Relaxed structures from a DFT study of Bi at the Σ5 (210)[001] symmetric tilt grain boundary in fcc Al

They can include metastable forms and reference structures, such as a clean host or a free molecule. Learned potentials proposed many of the starting structures, and made any amorphous part.

A slab (Al160Bi), relaxed in r2SCAN with the first 25 atoms held:
161
Lattice="9.9866 4.4662 0 0 8.9323 0 0 0 40.95" pbc="T T F"
Al 3.992 1.818 18.054
Al 1.994 6.284 18.054
Al 5.989 6.284 18.054
Al 9.984 6.283 18.054
Al 7.986 10.75 18.054
Al 1.994 3.62 18.771
Al 5.989 3.62 18.771
Al 3.992 8.086 18.771
Al 7.986 8.086 18.771
Al 9.984 12.552 18.771
Al 1.994 0.985 20.053
Al 3.992 5.451 20.053
Al 7.986 5.451 20.053
Al 5.989 9.917 20.053
Al 9.984 9.917 20.053
Al 1.994 3.634 21.32
Al 5.989 3.634 21.32
Al 3.992 8.1 21.32
Al 7.986 8.1 21.32
Al 9.984 12.566 21.32
Al 3.992 1.835 22.014
Al 1.994 6.3 22.014
Al 5.989 6.3 22.014
Al 9.984 6.3 22.014
Al 7.986 10.767 22.014
Bi 2.01 1.898 4.697
Al 0.075 0.858 6.447
Al 2.003 5.443 6.482
Al 6.007 5.381 6.473
Al 3.932 9.784 6.454
Al 7.982 9.847 6.47
Al 5.987 2.708 7.16
Al -0.001 7.166 7.204
Al 4.007 7.161 7.203
Al 8.011 7.168 7.156
Al 2 2.826 7.303
Al 7.995 4.467 8.138
Al 5.995 8.928 8.138
Al 0 4.505 8.178
Al 3.999 4.505 8.176
Al 1.998 8.921 8.231
Al 0.016 1.814 9.026
Al 3.982 1.816 9.028
Al 2.001 6.286 9.102
Al 6.019 6.269 9.056
Al 7.97 10.74 9.055
Al 5.987 3.555 9.934
Al 8 8.02 9.933
Al 1.999 3.573 10.009
Al 4.015 8.03 9.965
Al 9.969 12.499 9.962
Al 7.982 5.348 10.84
Al 6.004 9.814 10.841
Al 4.006 5.35 10.855
Al 2 9.823 10.859
Al 9.98 9.816 10.855
Al 4.01 2.669 11.735
Al 1.999 7.14 11.747
Al 6.002 7.143 11.737
Al 9.977 7.136 11.736
Al 7.984 11.609 11.734
Al 0.001 0.005 12.632
Al 1.998 4.469 12.649
Al 5.998 4.467 12.634
Al 3.995 8.936 12.633
Al 7.983 8.932 12.635
Al 1.996 1.799 13.542
Al 3.993 6.266 13.544
Al 7.985 6.263 13.542
Al 5.992 10.726 13.542
Al 9.983 10.733 13.54
Al 3.994 3.598 14.436
Al 7.987 3.598 14.437
Al 1.996 8.068 14.442
Al 5.991 8.062 14.439
Al 9.983 8.063 14.437
Al 1.995 5.394 15.335
Al 5.992 5.388 15.324
Al 9.982 5.394 15.331
Al 3.995 9.859 15.329
Al 7.986 9.853 15.323
Al 1.997 2.7 16.188
Al 5.99 2.699 16.188
Al 4 7.164 16.186
Al 7.986 7.164 16.187
Al 9.98 11.631 16.186
Al 3.993 4.516 17.132
Al 7.984 4.516 17.133
Al 1.995 8.983 17.128
Al 5.993 8.984 17.133
Al 9.982 8.984 17.129
Al 3.991 4.532 22.956
Al 7.987 4.534 22.956
Al 1.996 9.001 22.955
Al 5.989 9 22.956
Al 9.984 8.999 22.956
Al 1.994 2.713 23.895
Al 5.989 2.713 23.894
Al 3.991 7.178 23.893
Al 7.987 7.179 23.894
Al 9.984 11.646 23.893
Al 1.989 5.408 24.754
Al 5.985 5.408 24.753
Al 9.98 5.408 24.754
Al 3.988 9.875 24.753
Al 7.983 9.875 24.755
Al 3.989 3.617 25.65
Al 7.985 3.618 25.65
Al 1.993 8.084 25.65
Al 5.987 8.084 25.651
Al 9.983 8.084 25.651
Al 1.996 1.815 26.545
Al 3.993 6.281 26.544
Al 7.987 6.281 26.545
Al 5.99 10.748 26.544
Al 9.985 10.748 26.544
Al 1.992 4.49 27.437
Al 5.987 4.489 27.439
Al 9.982 4.489 27.438
Al 3.989 8.955 27.438
Al 7.985 8.955 27.437
Al 3.991 2.694 28.342
Al 1.994 7.161 28.342
Al 5.989 7.161 28.343
Al 9.985 7.161 28.342
Al 7.987 11.627 28.342
Al 1.993 0.9 29.235
Al 3.989 5.367 29.234
Al 7.985 5.366 29.233
Al 5.987 9.832 29.234
Al 9.983 9.832 29.234
Al 1.994 3.58 30.128
Al 5.988 3.579 30.128
Al 3.99 8.045 30.128
Al 7.986 8.045 30.129
Al 9.984 12.511 30.129
Al 3.988 1.798 31.028
Al 1.99 6.264 31.028
Al 5.985 6.263 31.027
Al 9.981 6.264 31.027
Al 7.983 10.73 31.026
Al 3.986 4.525 31.914
Al 7.982 4.525 31.912
Al 1.99 8.992 31.915
Al 5.984 8.992 31.914
Al 9.98 8.992 31.915
Al 1.99 2.73 32.806
Al 5.984 2.729 32.806
Al 3.986 7.196 32.808
Al 7.981 7.195 32.806
Al 9.979 11.662 32.806
Al 1.989 5.442 33.815
Al 5.983 5.439 33.813
Al 9.98 5.44 33.814
Al 3.985 9.906 33.815
Al 7.982 9.905 33.812
Al 3.988 3.644 34.495
Al 7.983 3.645 34.491
Al 1.991 8.111 34.495
Al 5.988 8.11 34.493
Al 9.982 8.11 34.492

A slab (Al159Bi), relaxed in r2SCAN with the first 25 atoms held:
160
Lattice="9.9866 4.4662 0 0 8.9323 0 0 0 40.95" pbc="T T F"
Al 3.992 1.818 18.054
Al 1.994 6.284 18.054
Al 5.989 6.284 18.054
Al 9.984 6.283 18.054
Al 7.986 10.75 18.054
Al 1.994 3.62 18.771
Al 5.989 3.62 18.771
Al 3.992 8.086 18.771
Al 7.986 8.086 18.771
Al 9.984 12.552 18.771
Al 1.994 0.985 20.053
Al 3.992 5.451 20.053
Al 7.986 5.451 20.053
Al 5.989 9.917 20.053
Al 9.984 9.917 20.053
Al 1.994 3.634 21.32
Al 5.989 3.634 21.32
Al 3.992 8.1 21.32
Al 7.986 8.1 21.32
Al 9.984 12.566 21.32
Al 3.992 1.835 22.014
Al 1.994 6.3 22.014
Al 5.989 6.3 22.014
Al 9.984 6.3 22.014
Al 7.986 10.767 22.014
Bi 9.984 7.977 5.172
Al 1.992 5.422 6.44
Al 7.987 9.893 6.442
Al 5.969 5.41 6.481
Al 9.98 5.379 6.515
Al 4.016 9.873 6.479
Al 2.058 2.703 7.235
Al 5.984 2.747 7.17
Al -0.001 7.192 7.167
Al 4.002 7.207 7.166
Al 7.926 7.172 7.234
Al 3.962 4.485 8.133
Al 2.015 8.951 8.15
Al 6.015 8.952 8.137
Al 7.964 4.487 8.151
Al 9.983 8.966 8.209
Al 4.021 1.813 9.083
Al 2.006 6.279 9.054
Al 5.958 6.277 9.084
Al 9.983 6.299 9.067
Al 7.98 10.747 9.054
Al 9.982 12.509 9.914
Al 2.004 3.571 9.96
Al 5.983 3.575 9.959
Al 3.999 8.04 9.961
Al 7.978 8.038 9.962
Al 3.992 5.351 10.846
Al 7.984 5.359 10.836
Al 1.999 9.825 10.833
Al 5.992 9.817 10.844
Al 0 5.368 10.851
Al 0 2.685 11.734
Al 2.003 7.151 11.725
Al 7.982 11.621 11.721
Al 3.993 2.684 11.754
Al 5.993 7.148 11.754
Al 1.998 4.475 12.64
Al 5.995 4.475 12.641
Al 9.984 4.476 12.619
Al 3.987 8.942 12.64
Al 7.983 8.94 12.642
Al 1.992 1.802 13.54
Al 3.988 6.268 13.54
Al 7.989 6.27 13.54
Al 5.99 10.735 13.537
Al 9.982 10.744 13.532
Al 3.993 3.602 14.44
Al 7.984 3.605 14.432
Al 1.996 8.067 14.431
Al 5.988 8.067 14.439
Al 9.982 8.073 14.435
Al 1.993 5.395 15.327
Al 5.987 5.392 15.328
Al 9.984 5.395 15.323
Al 3.994 9.859 15.329
Al 7.985 9.864 15.326
Al 1.998 2.698 16.187
Al 5.995 2.701 16.188
Al 3.988 7.168 16.187
Al 7.985 7.165 16.184
Al 9.985 11.637 16.184
Al 3.991 4.518 17.134
Al 7.987 4.519 17.13
Al 1.995 8.984 17.129
Al 5.989 8.985 17.131
Al 9.983 8.985 17.126
Al 3.992 4.533 22.955
Al 7.986 4.529 22.956
Al 1.996 8.999 22.952
Al 5.99 8.998 22.954
Al 9.983 8.998 22.955
Al 1.997 2.71 23.895
Al 5.988 2.711 23.895
Al 3.995 7.178 23.893
Al 7.984 7.176 23.892
Al 9.985 11.642 23.898
Al 5.985 5.402 24.749
Al 1.993 5.408 24.753
Al 9.982 5.405 24.75
Al 3.988 9.87 24.754
Al 7.983 9.872 24.755
Al 7.987 3.611 25.644
Al 1.992 8.081 25.644
Al 9.983 8.08 25.647
Al 3.987 3.613 25.652
Al 5.991 8.081 25.652
Al 1.993 1.812 26.545
Al 3.994 6.279 26.54
Al 7.989 6.276 26.543
Al 5.989 10.743 26.536
Al 9.986 10.736 26.55
Al 1.99 4.481 27.446
Al 5.987 4.483 27.43
Al 9.982 4.486 27.437
Al 3.987 8.949 27.432
Al 7.989 8.951 27.447
Al 3.988 2.683 28.346
Al 1.99 7.154 28.333
Al 5.992 7.154 28.345
Al 7.991 11.617 28.329
Al 9.985 7.158 28.351
Al 1.993 0.896 29.228
Al 3.997 5.361 29.223
Al 7.986 5.365 29.228
Al 5.98 9.829 29.219
Al 9.984 9.811 29.27
Al 1.991 3.575 30.146
Al 5.989 3.564 30.114
Al 3.988 8.03 30.114
Al 7.99 8.037 30.144
Al 9.984 12.506 30.119
Al 3.966 1.792 31.034
Al 1.982 6.26 31.007
Al 6.009 6.26 31.035
Al 9.982 6.265 31.031
Al 7.991 10.728 31.007
Al 4.003 4.519 31.88
Al 7.977 4.503 31.89
Al 1.996 8.967 31.896
Al 5.969 8.982 31.88
Al 9.977 8.964 32.042
Al 5.961 2.722 32.778
Al 4.011 7.189 32.774
Al 9.98 11.626 32.819
Al 1.937 2.725 32.869
Al 8.037 7.19 32.871
Al 9.98 5.344 33.738
Al 2.055 5.444 33.712
Al 7.914 9.91 33.708
Al 5.999 5.434 33.804
Al 3.972 9.901 33.804
Al 3.982 3.643 34.474
Al 7.957 3.618 34.481
Al 2.02 8.078 34.48
Al 5.991 8.112 34.472

A slab (Al160Bi), relaxed in r2SCAN with the first 25 atoms held:
161
Lattice="9.9866 4.4662 0 0 8.9323 0 0 0 40.95" pbc="T T F"
Al 3.992 1.818 18.054
Al 1.994 6.284 18.054
Al 5.989 6.284 18.054
Al 9.984 6.283 18.054
Al 7.986 10.75 18.054
Al 1.994 3.62 18.771
Al 5.989 3.62 18.771
Al 3.992 8.086 18.771
Al 7.986 8.086 18.771
Al 9.984 12.552 18.771
Al 1.994 0.985 20.053
Al 3.992 5.451 20.053
Al 7.986 5.451 20.053
Al 5.989 9.917 20.053
Al 9.984 9.917 20.053
Al 1.994 3.634 21.32
Al 5.989 3.634 21.32
Al 3.992 8.1 21.32
Al 7.986 8.1 21.32
Al 9.984 12.566 21.32
Al 3.992 1.835 22.014
Al 1.994 6.3 22.014
Al 5.989 6.3 22.014
Al 9.984 6.3 22.014
Al 7.986 10.767 22.014
Bi 0 3.516 5.178
Al 1.995 5.427 6.44
Al 7.986 9.896 6.442
Al 5.969 5.41 6.483
Al 9.98 5.381 6.516
Al 4.017 9.875 6.48
Al 2.06 2.703 7.236
Al 5.983 2.748 7.17
Al 4.004 7.21 7.167
Al 7.925 7.173 7.237
Al 9.985 11.658 7.166
Al 3.962 4.486 8.134
Al 6.016 8.954 8.138
Al 7.965 4.487 8.152
Al 2.016 8.952 8.15
Al 9.984 8.967 8.209
Al 4.021 1.813 9.084
Al 2.005 6.28 9.054
Al 5.958 6.278 9.085
Al 9.984 6.299 9.068
Al 7.981 10.747 9.056
Al 9.983 12.509 9.916
Al 2.003 3.571 9.96
Al 5.982 3.575 9.96
Al 4 8.041 9.961
Al 7.979 8.039 9.962
Al 3.992 5.351 10.846
Al 7.985 5.36 10.837
Al 2 9.825 10.834
Al 5.992 9.818 10.845
Al 0 5.368 10.852
Al 0.001 2.686 11.735
Al 2.003 7.151 11.725
Al 7.983 11.621 11.722
Al 3.993 2.684 11.754
Al 5.993 7.148 11.754
Al 1.998 4.476 12.64
Al 5.995 4.475 12.642
Al 9.984 4.476 12.621
Al 3.987 8.942 12.642
Al 7.982 8.941 12.642
Al 1.992 1.802 13.54
Al 3.989 6.269 13.54
Al 7.989 6.271 13.541
Al 5.989 10.735 13.538
Al 9.982 10.744 13.532
Al 3.993 3.602 14.441
Al 7.984 3.605 14.433
Al 1.996 8.068 14.431
Al 5.988 8.067 14.439
Al 9.982 8.073 14.435
Al 1.993 5.395 15.327
Al 5.987 5.392 15.327
Al 9.984 5.395 15.324
Al 3.994 9.859 15.33
Al 7.985 9.863 15.326
Al 1.997 2.699 16.186
Al 5.995 2.701 16.187
Al 3.988 7.169 16.188
Al 7.985 7.166 16.185
Al 9.985 11.637 16.184
Al 3.99 4.517 17.133
Al 7.987 4.518 17.128
Al 1.995 8.984 17.129
Al 5.989 8.985 17.133
Al 9.984 8.985 17.127
Al 3.991 4.532 22.954
Al 7.987 4.531 22.955
Al 1.996 8.999 22.954
Al 5.989 8.998 22.955
Al 9.984 8.998 22.954
Al 1.995 2.711 23.893
Al 5.99 2.709 23.893
Al 3.993 7.176 23.893
Al 7.986 7.178 23.891
Al 9.985 11.643 23.893
Al 1.991 5.407 24.753
Al 5.985 5.404 24.751
Al 9.98 5.405 24.751
Al 3.988 9.871 24.752
Al 7.982 9.872 24.753
Al 3.99 3.614 25.648
Al 7.985 3.613 25.649
Al 5.988 8.08 25.649
Al 9.982 8.08 25.648
Al 1.994 8.08 25.65
Al 1.996 1.81 26.544
Al -0.001 6.275 26.543
Al 3.994 6.277 26.542
Al 7.987 6.276 26.542
Al 5.99 10.743 26.543
Al 1.993 4.485 27.438
Al 5.986 4.484 27.437
Al 9.982 4.483 27.437
Al 3.99 8.95 27.436
Al 7.983 8.951 27.436
Al 3.993 2.689 28.34
Al 1.996 7.156 28.342
Al 5.987 7.155 28.34
Al 9.983 7.155 28.34
Al 7.986 11.622 28.34
Al 1.994 0.894 29.233
Al 3.99 5.36 29.232
Al 7.984 5.36 29.232
Al 5.988 9.827 29.232
Al 9.982 9.827 29.232
Al 1.993 3.573 30.128
Al 5.989 3.573 30.127
Al 3.99 8.039 30.128
Al 7.986 8.04 30.126
Al 9.984 12.505 30.127
Al 3.988 1.791 31.025
Al 1.99 6.258 31.027
Al 5.986 6.257 31.025
Al 9.981 6.256 31.025
Al 7.983 10.724 31.025
Al 3.988 4.519 31.912
Al 7.982 4.518 31.912
Al 1.99 8.985 31.915
Al 5.985 8.986 31.911
Al 9.98 8.985 31.914
Al 1.989 2.722 32.807
Al 5.985 2.722 32.805
Al 3.986 7.189 32.805
Al 7.983 7.188 32.804
Al 9.979 11.654 32.808
Al 1.99 5.434 33.815
Al 5.984 5.433 33.812
Al 9.979 5.432 33.813
Al 3.985 9.899 33.812
Al 7.982 9.899 33.812
Al 3.99 3.637 34.492
Al 7.982 3.638 34.491
Al 1.993 8.102 34.495
Al 5.987 8.103 34.489
Al 9.981 8.103 34.493

A slab (Al159Bi), relaxed in r2SCAN with the first 25 atoms held:
160
Lattice="9.9866 4.4662 0 0 8.9323 0 0 0 40.95" pbc="T T F"
Al 3.992 1.818 18.054
Al 1.994 6.284 18.054
Al 5.989 6.284 18.054
Al 9.984 6.283 18.054
Al 7.986 10.75 18.054
Al 1.994 3.62 18.771
Al 5.989 3.62 18.771
Al 3.992 8.086 18.771
Al 7.986 8.086 18.771
Al 9.984 12.552 18.771
Al 1.994 0.985 20.053
Al 3.992 5.451 20.053
Al 7.986 5.451 20.053
Al 5.989 9.917 20.053
Al 9.984 9.917 20.053
Al 1.994 3.634 21.32
Al 5.989 3.634 21.32
Al 3.992 8.1 21.32
Al 7.986 8.1 21.32
Al 9.984 12.566 21.32
Al 3.992 1.835 22.014
Al 1.994 6.3 22.014
Al 5.989 6.3 22.014
Al 9.984 6.3 22.014
Al 7.986 10.767 22.014
Al 1.997 5.412 6.48
Al 5.992 5.412 6.479
Al 9.985 5.411 6.48
Al 3.992 9.879 6.481
Al 7.988 9.877 6.478
Al 2 2.739 7.155
Al 5.995 2.739 7.157
Al 0.002 7.205 7.158
Al 3.997 7.205 7.159
Al 7.992 7.206 7.154
Al 3.994 4.494 8.164
Al 7.988 4.494 8.163
Al 1.995 8.96 8.164
Al 5.991 8.96 8.163
Al 9.985 8.96 8.163
Al 3.993 1.826 9.059
Al 1.997 6.292 9.059
Al 5.991 6.293 9.058
Al 9.985 6.292 9.058
Al 7.988 10.758 9.058
Al 1.996 3.565 9.946
Al 5.99 3.565 9.945
Al 3.993 8.031 9.946
Al 7.987 8.031 9.945
Al 9.984 12.498 9.945
Al 0 5.348 10.845
Al 3.996 5.348 10.844
Al 7.989 5.348 10.845
Al 1.998 9.814 10.844
Al 5.993 9.813 10.844
Al 0.001 2.669 11.734
Al 3.997 2.669 11.735
Al 1.999 7.136 11.734
Al 5.991 7.136 11.735
Al 7.99 11.602 11.734
Al 1.997 4.461 12.633
Al 5.99 4.461 12.633
Al 3.994 8.928 12.634
Al 7.987 8.928 12.633
Al 9.986 13.393 12.632
Al 1.993 1.792 13.538
Al 3.99 6.259 13.538
Al 7.984 6.259 13.538
Al 5.988 10.725 13.538
Al 9.982 10.725 13.537
Al 3.991 3.594 14.439
Al 7.986 3.593 14.436
Al 1.994 8.059 14.437
Al 5.989 8.06 14.438
Al 9.983 8.06 14.437
Al 1.995 5.389 15.328
Al 5.989 5.388 15.329
Al 9.984 5.389 15.328
Al 3.992 9.854 15.328
Al 7.985 9.855 15.328
Al 1.996 2.697 16.188
Al 5.99 2.696 16.187
Al 3.992 7.162 16.187
Al 7.987 7.164 16.187
Al 9.984 11.629 16.186
Al 3.991 4.516 17.13
Al 7.986 4.514 17.129
Al 1.994 8.98 17.13
Al 5.989 8.982 17.129
Al 9.982 8.981 17.129
Al 3.992 4.535 22.956
Al 7.987 4.536 22.96
Al 1.994 9.002 22.959
Al 5.987 9.001 22.954
Al 9.983 9.001 22.958
Al 1.998 2.713 23.895
Al 5.991 2.716 23.894
Al 3.99 7.182 23.892
Al 7.986 7.179 23.893
Al 9.985 11.649 23.899
Al 1.991 5.412 24.755
Al 5.986 5.409 24.752
Al 9.981 5.412 24.76
Al 3.989 9.876 24.753
Al 7.984 9.88 24.754
Al 9.982 8.09 25.649
Al 3.99 3.621 25.651
Al 7.986 3.622 25.655
Al 1.992 8.089 25.655
Al 5.989 8.087 25.651
Al 1.995 1.823 26.55
Al 0 6.287 26.55
Al 3.994 6.286 26.542
Al 7.991 6.289 26.549
Al 5.991 10.753 26.542
Al 1.994 4.491 27.438
Al 5.993 4.495 27.429
Al 9.985 4.498 27.448
Al 3.987 8.962 27.43
Al 7.986 8.96 27.439
Al 3.988 2.7 28.331
Al 1.995 7.171 28.341
Al 5.993 7.169 28.333
Al 7.987 11.634 28.341
Al 9.986 7.174 28.361
Al 1.991 0.908 29.242
Al 3.995 5.369 29.224
Al 7.99 5.374 29.243
Al 5.984 9.836 29.222
Al 9.983 9.832 29.244
Al 1.997 3.589 30.143
Al 5.988 3.579 30.109
Al 3.991 8.047 30.11
Al 7.984 8.054 30.142
Al 9.984 12.511 30.145
Al 3.989 1.791 31.007
Al 1.989 6.253 31.019
Al 5.989 6.26 31.005
Al 9.982 6.272 31.048
Al 7.988 10.718 31.023
Al 3.988 4.522 31.906
Al 7.975 4.509 31.911
Al 2.001 8.976 31.909
Al 5.988 8.989 31.904
Al 9.979 8.976 31.967
Al 2.008 2.708 32.812
Al 5.965 2.746 32.776
Al 4.011 7.217 32.773
Al 7.965 7.175 32.814
Al 9.981 11.618 32.814
Al 9.976 5.331 33.755
Al 5.979 5.449 33.802
Al 2.083 5.475 33.783
Al 3.991 9.915 33.803
Al 7.895 9.935 33.787
Al 4.007 3.644 34.495
Al 7.958 3.632 34.495
Al 2.019 8.105 34.494
Al 5.967 8.111 34.493
Bi 0.003 3.606 34.896

A slab (Al160), relaxed in r2SCAN with the first 25 atoms held:
160
Lattice="9.9866 4.4662 0 0 8.9323 0 0 0 40.95" pbc="T T F"
Al 3.992 1.818 18.054
Al 1.994 6.284 18.054
Al 5.989 6.284 18.054
Al 9.984 6.283 18.054
Al 7.986 10.75 18.054
Al 1.994 3.62 18.771
Al 5.989 3.62 18.771
Al 3.992 8.086 18.771
Al 7.986 8.086 18.771
Al 9.984 12.552 18.771
Al 1.994 0.985 20.053
Al 3.992 5.451 20.053
Al 7.986 5.451 20.053
Al 5.989 9.917 20.053
Al 9.984 9.917 20.053
Al 1.994 3.634 21.32
Al 5.989 3.634 21.32
Al 3.992 8.1 21.32
Al 7.986 8.1 21.32
Al 9.984 12.566 21.32
Al 3.992 1.835 22.014
Al 1.994 6.3 22.014
Al 5.989 6.3 22.014
Al 9.984 6.3 22.014
Al 7.986 10.767 22.014
Al 0.001 0.952 6.48
Al 1.999 5.42 6.479
Al 5.993 5.418 6.479
Al 3.996 9.884 6.48
Al 7.991 9.884 6.479
Al 2.002 2.746 7.155
Al 5.997 2.745 7.157
Al 0.005 7.212 7.157
Al 3.998 7.212 7.157
Al 7.993 7.211 7.157
Al 0.002 4.499 8.162
Al 3.994 4.499 8.162
Al 7.99 4.499 8.162
Al 1.998 8.967 8.164
Al 5.992 8.965 8.162
Al 0.001 1.832 9.059
Al 3.994 1.833 9.059
Al 1.998 6.299 9.059
Al 5.992 6.298 9.058
Al 7.991 10.764 9.059
Al 1.997 3.572 9.945
Al 5.991 3.571 9.944
Al 0 8.037 9.945
Al 3.994 8.037 9.945
Al 7.989 8.037 9.944
Al 0.001 5.353 10.844
Al 3.996 5.353 10.844
Al 7.991 5.353 10.843
Al 1.999 9.82 10.844
Al 5.993 9.819 10.843
Al 0.002 2.675 11.734
Al 3.997 2.674 11.734
Al 1.999 7.14 11.734
Al 5.994 7.14 11.734
Al 7.991 11.607 11.734
Al 1.997 4.465 12.632
Al 5.991 4.465 12.632
Al 9.985 4.466 12.632
Al 3.994 8.932 12.632
Al 7.988 8.931 12.632
Al 1.994 1.796 13.537
Al 3.991 6.263 13.537
Al 7.985 6.263 13.537
Al 5.988 10.729 13.537
Al 9.983 10.729 13.537
Al 3.992 3.597 14.437
Al 7.987 3.597 14.437
Al 1.995 8.063 14.436
Al 5.989 8.063 14.437
Al 9.984 8.063 14.437
Al 1.995 5.391 15.328
Al 5.989 5.391 15.328
Al 9.984 5.391 15.328
Al 3.992 9.857 15.328
Al 7.987 9.857 15.328
Al 1.996 2.699 16.187
Al 5.99 2.699 16.186
Al 3.993 7.165 16.186
Al 7.988 7.165 16.186
Al 9.985 11.631 16.186
Al 3.991 4.516 17.129
Al 7.986 4.516 17.129
Al 1.994 8.982 17.129
Al 5.989 8.982 17.129
Al 9.983 8.982 17.129
Al 3.991 4.533 22.956
Al 7.986 4.533 22.956
Al 1.994 8.999 22.956
Al 5.989 8.999 22.956
Al 9.983 8.999 22.956
Al 1.994 2.712 23.894
Al 5.989 2.712 23.894
Al 3.991 7.178 23.894
Al 7.986 7.178 23.894
Al 9.984 11.644 23.894
Al 1.99 5.407 24.753
Al 5.984 5.407 24.753
Al 9.979 5.407 24.753
Al 3.987 9.874 24.753
Al 7.981 9.874 24.753
Al 3.989 3.617 25.65
Al 7.984 3.617 25.65
Al 1.992 8.083 25.65
Al 5.986 8.083 25.65
Al 9.981 8.083 25.65
Al 1.995 1.813 26.544
Al 3.992 6.279 26.544
Al 7.987 6.279 26.544
Al 5.99 10.746 26.544
Al 9.984 10.746 26.544
Al 1.991 4.487 27.438
Al 5.986 4.487 27.438
Al 9.981 4.487 27.438
Al 3.989 8.953 27.438
Al 7.983 8.953 27.438
Al 3.99 2.692 28.341
Al 1.992 7.158 28.341
Al 5.987 7.158 28.341
Al 9.982 7.158 28.341
Al 7.984 11.624 28.341
Al 1.991 0.897 29.234
Al 3.988 5.364 29.234
Al 7.983 5.364 29.234
Al 5.986 9.83 29.234
Al 9.98 9.83 29.234
Al 1.991 3.576 30.128
Al 5.986 3.576 30.128
Al 3.989 8.042 30.128
Al 7.983 8.042 30.128
Al 9.981 12.508 30.128
Al 3.985 1.794 31.026
Al 1.988 6.26 31.026
Al 5.982 6.26 31.026
Al 9.977 6.26 31.026
Al 7.98 10.727 31.026
Al 3.984 4.522 31.914
Al 7.979 4.522 31.914
Al 1.987 8.988 31.914
Al 5.981 8.988 31.914
Al 9.976 8.988 31.914
Al 1.986 2.725 32.806
Al 5.981 2.725 32.806
Al 3.983 7.191 32.806
Al 7.978 7.191 32.806
Al 9.976 11.657 32.806
Al 1.985 5.436 33.813
Al 5.979 5.436 33.813
Al 9.974 5.436 33.813
Al 3.982 9.902 33.813
Al 7.977 9.902 33.813
Al 3.985 3.638 34.493
Al 7.98 3.638 34.493
Al 1.988 8.105 34.493
Al 5.983 8.104 34.493
Al 9.977 8.105 34.493
